Relaxed structures from a DFT study of Zr(NEtMe)4 adsorbed on bare bixbyite Y2O3(111)

They can include metastable forms and reference structures, such as a clean host or a free molecule. Learned potentials proposed many of the starting structures, and made any amorphous part.

A slab (C12H32N4O72Y48Zr), relaxed in r2SCAN+rVV10 with the first 40 atoms held:
169
Lattice="14.9658 0 0 -7.4829 12.9608 0 0 0 32" pbc="T T F"
O -0.028 6.558 5
O -1.793 9.699 5
O 1.81 9.658 5.001
O 3.585 6.307 5.317
O -3.818 6.697 5.316
O 0.222 12.912 5.317
O 9.199 3.11 5.449
O 7.665 6.412 5.45
O 10.955 0.029 5.457
O 5.573 3.434 5.451
O 2.027 3.454 5.459
O 9.457 9.473 5.458
Y 7.277 2.026 5.811
Y 9.565 5.29 5.811
Y 5.596 5.64 5.811
Y -0.003 8.639 5.75
Y -1.866 5.791 5.893
Y 3.393 8.45 5.894
Y -1.538 11.675 5.894
Y 11.103 2.109 6.04
Y 3.754 2.286 6.041
Y 1.62 5.535 6.039
Y 7.582 8.562 6.041
Y -3.504 8.785 6.039
Y 1.873 11.597 6.039
Y 0.318 2.337 6.259
Y -5.621 11.512 6.259
Y 5.294 12.068 6.259
O 1.976 0.774 6.368
O 13.301 1.325 6.368
O 7.161 10.857 6.368
O 5.379 0.816 6.641
O 11.563 4.25 6.64
O 5.496 7.889 6.642
O -0.355 4.382 6.806
O 3.86 10.463 6.805
O -3.515 11.072 6.805
O -1.696 7.598 7.076
O 1.743 7.694 7.076
O -0.058 10.624 7.076
O 7.551 2.279 7.978
O 5.685 5.271 7.975
O 9.207 5.399 7.98
O 10.995 1.899 8.215
O 3.625 2.48 8.213
O 7.823 8.573 8.215
O 0.287 2.115 8.441
O 2.01 5.12 8.358
O -4.044 8.647 8.362
O -5.805 11.648 8.44
O 2.031 12.134 8.358
O 5.504 12.162 8.441
Y 2.133 0.874 8.835
Y 5.573 1.335 8.808
Y 13.133 1.417 8.822
Y 11.002 4.168 8.815
Y 5.855 7.454 8.809
Y 7.17 10.667 8.833
Y -0.005 4.342 9.019
Y 7.477 4.315 9.017
Y -3.74 10.787 9.017
Y 3.732 10.796 9.014
Y 9.103 1.177 9.222
Y 3.95 4.476 9.217
Y 1.832 7.228 9.201
Y 9.394 7.293 9.222
Y -2.119 7.734 9.217
Y 0.298 10.922 9.203
O -0.266 6.522 9.587
O 1.974 9.451 9.593
O -1.692 9.939 9.604
O -2.022 3.516 9.695
O 5.443 9.463 9.679
O -3.445 12.943 9.682
O 7.136 0.062 9.818
O 11.339 6.146 9.839
O 3.982 6.73 9.82
O 5.75 3.233 10.058
O 9.273 3.353 10.053
O 7.408 6.353 10.056
O 1.68 1.042 10.962
O 13.215 0.959 10.958
O 7.526 10.977 10.963
O -3.987 10.519 11.226
O 3.615 11.133 11.23
O 0.287 4.255 11.254
O 9.452 0.74 11.4
O 3.379 4.381 11.38
O 9.573 7.822 11.396
O 1.693 7.322 11.594
O -1.93 7.813 11.63
O 0.3 10.739 11.652
Y 2.172 9.53 11.779
Y -1.88 10.059 11.788
Y -0.249 6.318 11.852
Y 7.363 0.06 11.989
Y -1.642 3.084 11.961
Y 3.85 6.527 11.992
Y 5.592 9.998 11.993
Y -3.992 12.808 11.993
Y 11.557 0.183 12.123
Y 1.852 2.859 12.137
Y 11.167 6.425 12.052
Y 9.007 9.921 12.146
Y 9.346 2.986 12.219
Y 5.383 3.341 12.222
Y 7.67 6.603 12.218
Y 7.476 12.952 12.272
O 7.276 2.214 12.586
O 9.38 5.189 12.554
O 5.755 5.515 12.588
O 3.997 8.607 12.587
O -1.993 12.106 12.58
O 3.791 1.94 12.724
O 11.375 2.339 12.688
O 7.242 8.68 12.711
O -2.023 5.205 12.887
O -0.011 2.076 13.026
O -5.706 11.898 13.038
O 5.656 11.948 13.033
H -3.715 9.199 13.534
H 0.238 8.792 13.652
H 1.884 4.962 13.872
H 0.356 4.068 14.142
H -2.102 8.803 14.176
N 0.207 6.184 14.352
H 2.055 7.17 14.43
H 9.364 7.696 14.409
C -3.174 8.691 14.363
C 0.943 4.932 14.475
N -3.527 7.287 14.468
C 0.531 8.635 14.7
H 9.652 3.992 14.834
C 1.06 7.231 14.909
Zr -1.952 5.829 14.951
H 9.803 6.097 14.973
C 10.09 7.148 15.045
H 1.293 9.375 14.961
H 12.365 2.01 15.127
H -1.056 2.812 15.057
H -0.342 8.833 15.323
H -3.401 9.275 15.259
H 10.17 2.373 15.352
H 1.279 4.729 15.504
C 12.981 2.767 15.63
C 9.91 3.375 15.701
N 12.32 4.053 15.699
H 1.237 7.072 15.983
H 9.028 3.298 16.342
C 11.084 4.006 16.456
C 9.911 7.636 16.48
H 13.227 2.395 16.638
H -4.949 8.718 16.571
H 10.808 5.022 16.761
N -1.57 6.774 16.808
H 8.907 7.382 16.826
H -2.252 8.755 16.849
H -0.449 5.004 16.965
H 10.64 7.166 17.142
H 11.245 3.447 17.392
C -1.72 8.041 17.477
C -0.732 5.869 17.586
H -0.743 8.488 17.734
H 0.219 6.363 17.855
H -2.286 7.971 18.417
H -2.308 4.799 18.605
C -1.386 5.325 18.854
H -0.718 4.63 19.367
H -1.628 6.128 19.552

A slab (C12H32N4O72Y48Zr), relaxed in r2SCAN+rVV10 with the first 40 atoms held:
169
Lattice="14.9658 0 0 -7.4829 12.9608 0 0 0 32" pbc="T T F"
O -0.028 6.558 5
O -1.793 9.699 5
O 1.81 9.658 5.001
O 3.585 6.307 5.317
O -3.818 6.697 5.316
O 0.222 12.912 5.317
O 9.199 3.11 5.449
O 7.665 6.412 5.45
O 10.955 0.029 5.457
O 5.573 3.434 5.451
O 2.027 3.454 5.459
O 9.457 9.473 5.458
Y 7.277 2.026 5.811
Y 9.565 5.29 5.811
Y 5.596 5.64 5.811
Y -0.003 8.639 5.75
Y -1.866 5.791 5.893
Y 3.393 8.45 5.894
Y -1.538 11.675 5.894
Y 11.103 2.109 6.04
Y 3.754 2.286 6.041
Y 1.62 5.535 6.039
Y 7.582 8.562 6.041
Y -3.504 8.785 6.039
Y 1.873 11.597 6.039
Y 0.318 2.337 6.259
Y -5.621 11.512 6.259
Y 5.294 12.068 6.259
O 1.976 0.774 6.368
O 13.301 1.325 6.368
O 7.161 10.857 6.368
O 5.379 0.816 6.641
O 11.563 4.25 6.64
O 5.496 7.889 6.642
O -0.355 4.382 6.806
O 3.86 10.463 6.805
O -3.515 11.072 6.805
O -1.696 7.598 7.076
O 1.743 7.694 7.076
O -0.058 10.624 7.076
O 7.553 2.275 7.981
O 5.676 5.281 7.975
O 9.203 5.396 7.971
O 10.989 1.893 8.217
O 3.624 2.482 8.217
O 7.814 8.576 8.211
O 0.292 2.107 8.441
O 2.005 5.132 8.354
O -4.056 8.656 8.356
O -5.8 11.648 8.44
O 2.022 12.136 8.365
O 5.503 12.158 8.44
Y 2.139 0.872 8.827
Y 5.586 1.333 8.822
Y 13.13 1.412 8.834
Y 11.008 4.155 8.807
Y 5.848 7.461 8.807
Y 7.171 10.67 8.832
Y -0.003 4.321 9.014
Y 7.481 4.321 9.004
Y -3.728 10.791 9.021
Y 3.726 10.8 9.014
Y 9.092 1.172 9.239
Y 3.943 4.487 9.211
Y 1.819 7.238 9.199
Y 9.38 7.297 9.212
Y -2.143 7.757 9.198
Y 0.274 10.938 9.22
O -0.287 6.519 9.588
O 1.957 9.452 9.611
O -1.696 9.934 9.588
O -2.013 3.512 9.68
O 5.445 9.466 9.68
O -3.438 12.94 9.693
O 11.316 6.142 9.811
O 3.958 6.752 9.816
O 7.131 0.062 9.865
O 5.751 3.256 10.03
O 9.276 3.367 10.059
O 7.404 6.355 10.052
O 1.694 1.029 10.963
O 13.221 0.954 10.963
O 7.546 10.972 10.96
O 0.353 4.255 11.231
O 3.623 11.147 11.214
O -3.953 10.564 11.256
O 9.459 0.759 11.415
O 3.392 4.407 11.389
O 9.575 7.834 11.372
O -1.994 7.831 11.572
O 1.652 7.33 11.676
O 0.271 10.731 11.697
Y -0.325 6.307 11.768
Y 2.172 9.55 11.788
Y -1.881 10.019 11.839
Y -1.623 3.109 11.995
Y 11.202 6.357 11.979
Y 3.848 6.55 11.988
Y 5.605 10.007 11.986
Y -4.011 12.815 11.983
Y 7.452 0.082 12.115
Y 11.562 0.192 12.148
Y 1.87 2.855 12.125
Y 9.026 9.918 12.145
Y 9.367 3.015 12.224
Y 5.409 3.383 12.177
Y 7.683 6.624 12.217
Y 14.954 0.002 12.265
O 3.86 1.933 12.621
O 7.285 2.26 12.567
O -2.034 5.193 12.583
O 9.38 5.218 12.591
O 5.755 5.556 12.582
O 3.998 8.629 12.586
O 11.378 2.341 12.723
O 7.264 8.699 12.732
O -2.005 12.103 12.838
O 0.036 2.08 13.032
O -5.703 11.913 13.047
O 5.672 11.941 13.032
H 2.43 11.701 13.336
H -3.891 8.594 13.676
H -1.648 7.556 14.082
N -2.14 9.603 14.322
H -0.267 8.638 14.362
H -4.14 10.205 14.359
C 2.532 11.727 14.429
C -3.556 9.279 14.496
H 2.202 1.609 14.646
C -1.312 8.445 14.641
N 0.197 12.609 14.618
H 3.218 10.931 14.727
H 2.993 12.677 14.72
H 0.753 10.594 14.754
H 4.789 1.75 14.906
Zr -1.801 11.724 14.947
C 1.146 11.584 15.044
H 7.16 1.632 15.101
H 8.885 1.332 15.162
C 7.903 0.882 15.375
H 2.878 3.101 15.354
C 2.744 2.024 15.497
N -3.408 12.861 15.51
H -5.45 12.294 15.603
C 4.105 1.348 15.661
H -1.317 8.172 15.7
C -3.944 8.628 15.823
H -3.588 7.599 15.886
H 9.935 8.614 15.932
H 1.235 11.568 16.138
C -4.527 12.225 16.188
H 2.113 1.888 16.376
H -4.317 11.165 16.353
H 7.854 0.701 16.459
H -0.071 9.565 16.601
H 4.505 1.623 16.655
H -3.516 9.186 16.659
N -1.338 11.209 16.978
H -4.697 12.659 17.183
C -0.515 10.107 17.435
H -2.572 12.68 17.777
H -1.101 9.38 18.025
H 0.319 10.426 18.074
C -1.915 11.888 18.134
H 7.25 0.227 18.584
H -2.55 11.184 18.704
C -0.912 12.51 19.107
H -0.312 11.764 19.628
H 6.038 0.125 19.867

A slab (C12H32N4O72Y48Zr), relaxed in r2SCAN+rVV10 with the first 40 atoms held:
169
Lattice="14.9658 0 0 -7.4829 12.9608 0 0 0 32" pbc="T T F"
O -0.028 6.558 5
O -1.793 9.699 5
O 1.81 9.658 5.001
O 3.585 6.307 5.317
O -3.818 6.697 5.316
O 0.222 12.912 5.317
O 9.199 3.11 5.449
O 7.665 6.412 5.45
O 10.955 0.029 5.457
O 5.573 3.434 5.451
O 2.027 3.454 5.459
O 9.457 9.473 5.458
Y 7.277 2.026 5.811
Y 9.565 5.29 5.811
Y 5.596 5.64 5.811
Y -0.003 8.639 5.75
Y -1.866 5.791 5.893
Y 3.393 8.45 5.894
Y -1.538 11.675 5.894
Y 11.103 2.109 6.04
Y 3.754 2.286 6.041
Y 1.62 5.535 6.039
Y 7.582 8.562 6.041
Y -3.504 8.785 6.039
Y 1.873 11.597 6.039
Y 0.318 2.337 6.259
Y -5.621 11.512 6.259
Y 5.294 12.068 6.259
O 1.976 0.774 6.368
O 13.301 1.325 6.368
O 7.161 10.857 6.368
O 5.379 0.816 6.641
O 11.563 4.25 6.64
O 5.496 7.889 6.642
O -0.355 4.382 6.806
O 3.86 10.463 6.805
O -3.515 11.072 6.805
O -1.696 7.598 7.076
O 1.743 7.694 7.076
O -0.058 10.624 7.076
O 7.552 2.275 7.982
O 5.678 5.279 7.975
O 9.199 5.396 7.972
O 10.989 1.892 8.216
O 3.626 2.48 8.214
O 7.813 8.577 8.211
O 0.295 2.107 8.441
O 2.006 5.131 8.353
O -4.059 8.658 8.358
O -5.796 11.649 8.442
O 2.02 12.137 8.367
O 5.503 12.159 8.44
Y 2.141 0.874 8.823
Y 5.589 1.339 8.818
Y 13.131 1.415 8.83
Y 11.007 4.157 8.806
Y 5.847 7.462 8.807
Y 7.172 10.671 8.831
Y -0.001 4.325 9.015
Y 7.478 4.322 9.011
Y -3.724 10.786 9.024
Y 3.724 10.803 9.017
Y 9.094 1.173 9.235
Y 3.944 4.484 9.211
Y 1.821 7.239 9.2
Y 9.379 7.296 9.214
Y -2.144 7.753 9.2
Y 0.272 10.929 9.223
O -0.284 6.52 9.588
O 1.962 9.453 9.604
O -1.7 9.93 9.59
O -2.012 3.513 9.676
O 5.445 9.471 9.679
O -3.429 12.942 9.7
O 11.31 6.141 9.811
O 3.961 6.745 9.814
O 7.127 0.064 9.869
O 5.742 3.253 10.034
O 9.277 3.365 10.054
O 7.402 6.358 10.055
O 1.713 1.041 10.958
O 13.226 0.953 10.957
O 7.551 10.968 10.96
O 0.351 4.261 11.233
O 3.619 11.149 11.231
O -3.935 10.57 11.273
O 9.46 0.752 11.413
O 3.394 4.395 11.387
O 9.576 7.842 11.373
O -1.998 7.821 11.556
O 1.661 7.327 11.667
O 0.259 10.733 11.662
Y -0.324 6.315 11.775
Y 2.182 9.549 11.79
Y -1.884 9.999 11.855
Y -1.624 3.118 11.991
Y 11.202 6.359 11.984
Y 3.849 6.541 11.985
Y 5.613 10.01 11.986
Y -3.986 12.834 11.965
Y 7.461 0.073 12.091
Y 11.569 0.197 12.145
Y 1.865 2.857 12.131
Y 9.361 3.017 12.214
Y 5.396 3.374 12.194
Y 7.68 6.627 12.22
Y 9.031 9.921 12.151
Y -0.008 0.013 12.258
O 7.276 2.248 12.515
O -2.034 5.197 12.586
O 9.373 5.218 12.585
O 5.758 5.547 12.583
O 4.018 8.618 12.562
O 3.836 1.936 12.692
O 11.375 2.349 12.701
O 7.271 8.706 12.74
O 0.033 2.085 13.028
O -5.686 11.944 13.003
O 5.677 11.948 13.031
O -1.979 12.067 12.952
H -3.686 8.374 13.665
H -0.116 8.584 13.744
H 1.086 10.15 13.912
H 2.43 12.382 13.882
H -1.355 7.431 14.247
N -1.977 9.46 14.319
H 2.817 10.08 14.424
H -4.499 10.675 14.39
C -0.943 8.429 14.455
C -3.283 8.864 14.589
N 0.484 12.586 14.645
H 8.882 1.545 14.728
C 1.821 10.471 14.658
C 1.812 11.985 14.715
H -4.449 12.687 14.742
H 7.142 1.537 15.023
Zr -1.451 11.591 14.981
C -4.329 9.844 15.083
C 8.059 0.981 15.2
H -5.289 9.339 15.236
H 3.308 1.373 15.274
H -3.191 8.047 15.318
H -0.493 8.406 15.455
C 3.42 0.324 15.568
H 1.491 10.036 15.599
H 2.343 12.313 15.619
N -2.692 12.947 15.899
H -4.038 10.279 16.043
H 8.278 0.971 16.278
H 5.676 2.551 16.301
H 2.754 0.135 16.426
H -2.087 9.106 16.805
N -0.747 10.707 16.798
C 5.133 2.13 17.15
H 4.101 2.48 17.096
H 0.892 11.985 17.125
C 5.21 0.604 17.151
H 6.237 0.301 17.371
C -1.488 9.68 17.515
C 0.333 11.195 17.627
H 1.049 10.394 17.885
H 4.596 0.224 17.984
H -0.788 8.961 17.977
H 5.57 2.527 18.068
H -3.179 10.872 18.159
C -2.427 10.214 18.599
H -0.013 11.616 18.583
H -2.939 9.393 19.106
H -1.888 10.786 19.357

The free adsorbate (C12H32N4Zr), relaxed in r2SCAN+rVV10:
49
C12H32N4Zr
Zr 0.25 -0.011 -0.363
C -3.367 1.947 -0.151
C -2.677 0.813 -0.908
N -1.285 1.07 -1.231
C -1.109 2.099 -2.234
H -2.836 2.159 0.779
H -3.399 2.863 -0.742
H -4.396 1.675 0.093
H -3.244 0.592 -1.828
H -2.732 -0.096 -0.296
H -0.054 2.179 -2.511
H -1.679 1.874 -3.149
H -1.428 3.092 -1.89
C 0.265 -0.319 3.752
C 1.164 -0.005 2.557
N 0.532 0.787 1.515
C 0.217 2.138 1.929
H -0.636 -0.842 3.424
H -0.039 0.588 4.275
H 0.789 -0.954 4.469
H 2.07 0.512 2.917
H 1.503 -0.951 2.116
H -0.558 2.182 2.707
H -0.147 2.716 1.077
H 1.107 2.649 2.328
C -2.434 -3.093 -0.022
C -1.289 -2.388 0.701
N -0.167 -2.026 -0.146
C 0.568 -3.164 -0.652
H -2.117 -4.056 -0.423
H -2.794 -2.483 -0.854
H -3.267 -3.277 0.66
H -1.677 -1.472 1.173
H -0.943 -3.023 1.535
H 0.893 -3.828 0.165
H 1.464 -2.829 -1.179
H -0.015 -3.776 -1.354
C 3.585 1.337 -0.043
C 3.27 0.788 -1.421
N 1.94 0.231 -1.499
C 1.642 -0.315 -2.81
H 4.592 1.754 -0.018
H 3.52 0.55 0.712
H 2.878 2.121 0.236
H 4.013 0.019 -1.689
H 3.386 1.587 -2.173
H 2.317 -1.139 -3.083
H 1.705 0.446 -3.603
H 0.618 -0.721 -2.845
